Relaxed point defects in InSb3P2O14 (C2/m)

Each is one defect in a periodic cell, named by the atoms that it adds and removes. Nearby atoms may have rearranged, and its site needn't be the most stable one. Unless it was free, the lattice is the bulk crystal's, which may come from another functional.

One interstitial H atom (HIn4O56P8Sb12, charge +1), loosely relaxed in r2SCAN+rVV10:
81
Lattice="10.9158 0 0.0607 0 11.3729 0 -0.0382 0 12.1488" pbc="T T T"
O 9.703 0.017 0.201
O 3.396 5.775 0.241
In 7.151 5.658 1.833
In 1.762 0.116 2.013
O 8.224 3.89 2.049
Sb 3.823 5.761 2.036
Sb 9.428 11.363 2.024
O 8.355 7.339 2.101
O 8.057 1.383 2.242
O 5.252 4.365 2.221
O 5.354 7.056 2.211
O 8.188 9.852 2.186
O 10.876 1.378 2.32
O 2.774 1.88 2.272
O 2.896 9.766 2.287
O 0.068 10.093 2.253
O 2.485 4.378 2.534
O 2.596 7.26 2.48
P 8.095 2.737 3.003
P 8.27 8.534 3.005
P 2.796 8.587 3.237
P 2.627 3.024 3.254
O 6.784 2.745 3.825
O 6.999 8.557 3.891
O 9.267 2.775 4.024
O 9.489 8.545 3.962
O 1.359 2.916 4.146
O 6.782 5.663 4.095
O 4.05 8.558 4.139
O 9.541 11.361 4.13
O 3.837 3.01 4.223
Sb 5.454 4.142 4.208
O 4.188 5.76 4.212
Sb 5.553 7.274 4.199
O 1.578 8.679 4.202
O 1.203 0.086 4.338
Sb 10.824 1.611 4.324
Sb 0.013 9.843 4.253
O 5.724 3.818 6.058
O 5.764 7.549 6.061
O 10.584 1.839 6.188
O 10.616 9.578 6.161
O 4.221 5.683 7.764
Sb 5.433 4.122 7.908
Sb 5.453 7.229 7.901
O 1.239 0.004 7.968
Sb 10.81 1.576 8.046
O 1.473 2.743 8.022
O 3.951 2.835 8.038
O 3.973 8.519 8.004
O 1.499 8.632 7.97
Sb 10.822 9.787 8.024
O 6.803 5.667 8.106
O 6.936 2.872 8.245
O 6.958 8.475 8.244
O 9.565 11.364 8.162
O 9.429 2.895 8.401
O 9.447 8.452 8.36
P 2.724 8.558 8.916
P 2.707 2.803 8.961
P 8.117 2.88 9.241
P 8.151 8.443 9.223
O 2.887 9.898 9.72
O 2.866 1.462 9.762
O 2.582 7.389 9.842
O 2.576 3.982 9.874
O 5.386 4.356 9.909
O 5.401 7.01 9.901
O 0.132 1.316 10.001
O 8.189 4.199 10.045
O 8.233 7.108 10
O 0.137 10.017 9.961
Sb 1.605 11.36 10.035
O 8.024 1.686 10.149
Sb 6.893 5.674 10.203
O 8.063 9.613 10.164
In 3.668 5.686 10.407
In 9.159 11.347 10.413
O 6.669 5.699 12.029
H 2.646 10.366 11.986
O 2.065 11.15 11.967

One interstitial H atom (HIn4O56P8Sb12, charge -1), loosely relaxed in r2SCAN+rVV10:
81
Lattice="10.9158 0 0.0607 0 11.3729 0 -0.0382 0 12.1488" pbc="T T T"
O 9.809 11.355 0.149
O 3.364 5.774 0.285
O 2.934 11.054 0.295
H 3.49 10.268 0.414
In 7.147 5.657 1.775
O 8.243 3.898 1.949
O 8.333 7.349 2.013
Sb 9.558 11.333 1.975
In 1.937 -0.001 2.052
O 8.177 1.388 2.139
Sb 3.824 5.727 2.086
O 8.235 9.86 2.129
O 5.277 4.348 2.218
O 0.106 1.314 2.27
O 5.32 7.054 2.258
O 0.15 10.018 2.297
O 2.861 1.841 2.394
O 2.525 4.335 2.629
O 3.003 9.657 2.641
O 2.579 7.156 2.661
P 8.188 2.734 2.899
P 8.272 8.537 2.934
P 2.698 2.979 3.355
P 2.783 8.448 3.493
O 6.883 2.722 3.75
O 6.979 8.565 3.794
O 9.389 2.817 3.865
O 9.48 8.496 3.893
O 6.869 5.643 4.025
O 9.555 11.347 4.063
Sb 5.558 4.105 4.21
Sb 10.865 1.57 4.327
O 1.437 2.862 4.251
O 3.923 2.996 4.308
O 4.288 5.681 4.27
Sb 5.618 7.218 4.252
Sb -0.01 9.801 4.298
O 1.215 0.02 4.413
O 3.993 8.33 4.45
O 1.51 8.549 4.372
O 10.38 1.897 6.108
O 5.901 3.842 6.051
O 6.005 7.525 6.077
O 10.423 9.496 6.148
O 4.217 5.77 7.591
O 1.089 0.066 7.72
O 3.763 3.036 7.798
O 1.293 2.874 7.875
Sb 5.344 4.169 7.858
Sb 5.433 7.29 7.889
O 3.943 8.556 7.916
O 1.464 8.669 7.889
Sb 10.71 1.562 7.974
Sb 10.798 9.876 7.999
O 6.756 5.679 8.12
O 9.419 11.357 8.083
O 6.709 2.822 8.314
O 9.196 2.85 8.26
O 6.906 8.533 8.297
O 9.4 8.478 8.372
P 2.544 2.932 8.793
P 2.682 8.66 8.855
P 7.98 2.839 9.206
P 8.133 8.468 9.249
O 2.754 1.638 9.563
O 2.825 9.978 9.608
O 2.432 4.166 9.668
O 2.556 7.454 9.764
O 10.842 1.431 9.91
O 5.246 4.413 9.865
O 5.333 7.032 9.882
O 0.05 10.062 9.88
O 8.071 4.161 10.03
O 8.165 7.111 10.015
O 7.907 1.662 10.141
Sb 6.815 5.675 10.178
O 8.04 9.613 10.222
In 9.175 0.005 10.339
Sb 1.564 0.101 10.445
In 3.567 5.75 10.405
O 6.557 5.699 12.009

One interstitial H atom (HIn4O56P8Sb12, atomic moments summing to 0.9 μB), loosely relaxed in r2SCAN+rVV10:
81
Lattice="10.9158 0 0.0607 0 11.3729 0 -0.0382 0 12.1488" pbc="T T T"
H 2.895 10.299 0.03
O 2.348 11.105 0.055
O 9.784 0.008 0.184
O 3.355 5.785 0.277
In 7.149 5.649 1.793
O 8.223 3.878 2.001
Sb 9.497 11.345 1.998
In 1.843 0.076 2.063
Sb 3.814 5.755 2.071
O 8.359 7.327 2.055
O 8.233 9.838 2.145
O 8.11 1.37 2.196
O 5.248 4.361 2.225
O 5.339 7.053 2.235
O 0.02 1.36 2.282
O 2.819 1.88 2.345
O 0.114 10.058 2.292
O 2.961 9.729 2.462
O 2.492 4.376 2.606
O 2.593 7.227 2.589
P 8.122 2.72 2.955
P 8.29 8.522 2.963
P 2.65 3.017 3.322
P 2.806 8.54 3.374
O 6.8 2.719 3.767
O 7.004 8.554 3.829
O 9.5 8.509 3.928
O 9.291 2.781 3.972
O 6.831 5.646 4.044
O 9.54 11.347 4.101
O 1.382 2.894 4.208
Sb 5.499 4.126 4.213
Sb 5.597 7.248 4.225
Sb 10.828 1.594 4.336
O 3.862 3.023 4.29
O 4.244 5.733 4.252
O 4.046 8.468 4.296
O 1.569 8.642 4.309
Sb 0.006 9.822 4.284
O 1.205 0.064 4.385
O 5.869 3.818 6.042
O 5.942 7.542 6.06
O 10.487 1.844 6.169
O 10.518 9.559 6.166
O 4.253 5.711 7.617
O 1.418 2.791 7.926
O 3.884 2.946 7.875
Sb 5.42 4.148 7.868
Sb 5.444 7.252 7.877
O 3.929 8.488 7.898
O 1.457 8.631 7.92
O 1.186 0.021 7.957
Sb 10.775 1.582 8.031
Sb 10.796 9.817 8.03
O 9.509 0.002 8.132
O 6.805 5.686 8.119
O 6.861 2.858 8.281
O 6.902 8.523 8.286
O 9.349 2.901 8.354
O 9.391 8.476 8.361
P 2.665 2.876 8.85
P 2.694 8.543 8.854
P 8.078 2.882 9.238
P 8.117 8.48 9.244
O 2.88 1.582 9.653
O 2.522 4.092 9.726
O 2.547 7.326 9.726
O 2.879 9.832 9.68
O 0.032 1.386 9.941
O 5.333 4.379 9.873
O 5.353 7.017 9.877
O 0.067 10.019 9.938
O 8.143 4.204 10.05
O 8.175 7.143 10.031
Sb 1.617 0.023 10.145
O 7.994 1.701 10.165
Sb 6.852 5.686 10.195
O 8.035 9.646 10.191
In 9.177 0.002 10.401
In 3.636 5.699 10.434
O 6.577 5.701 12.019
